Relaxed crystal structures

KCo2O4 (P21/m), relaxed in r2SCAN:
{"group": "P2_1/m", "cell": {"a": 4.867, "b": 5.615, "c": 6.408, "beta": 103.94}, "sites": [["K", "2e", 0.204, 0.25, 0.5045], ["Co", "2e", -0.001, 0.25, -0.0026], ["Co", "2b", 0.5, 0, 0], ["O", "2e", 0.3812, 0.25, 0.1506], ["O", "2e", 0.6196, 0.25, 0.8467], ["O", "4f", 0.8834, 0.0013, 0.1555]]}

NaRuO2 (P-1), no spin, relaxed in r2SCAN:
{"group": "P-1", "cell": {"a": 3.192, "b": 5.701, "c": 5.469, "alpha": 89.75, "beta": 105.16, "gamma": 63.23}, "sites": [["Na", "1a", 0, 0, 0], ["Na", "1c", 0, 0.5, 0], ["Ru", "2i", -0.0187, 0.2312, 0.497], ["O", "2i", 0.5092, 0.8785, 0.714], ["O", "2i", 0.4415, 0.3845, 0.6918]]}

KCo3O6 (C2/m), relaxed in r2SCAN:
{"group": "C2/m", "cell": {"a": 4.847, "b": 8.397, "c": 6.524, "beta": 104.39}, "sites": [["K", "2c", 0, 0, 0.5], ["Co", "2b", 0, 0.5, 0], ["Co", "4g", 0, 0.167, 0], ["O", "4i", 0.2162, 0, 0.1493], ["O", "8j", 0.217, 0.3334, 0.1498]]}

KCo2O4 (C2/m), relaxed in r2SCAN:
{"group": "C2/m", "cell": {"a": 12.366, "b": 2.86, "c": 4.815, "beta": 96.63}, "sites": [["K", "2a", 0, 0, 0], ["Co", "4i", 0.2495, 0, 0.7486], ["O", "4i", 0.1729, 0, 0.3912], ["O", "4i", 0.3277, 0, 0.1076]]}
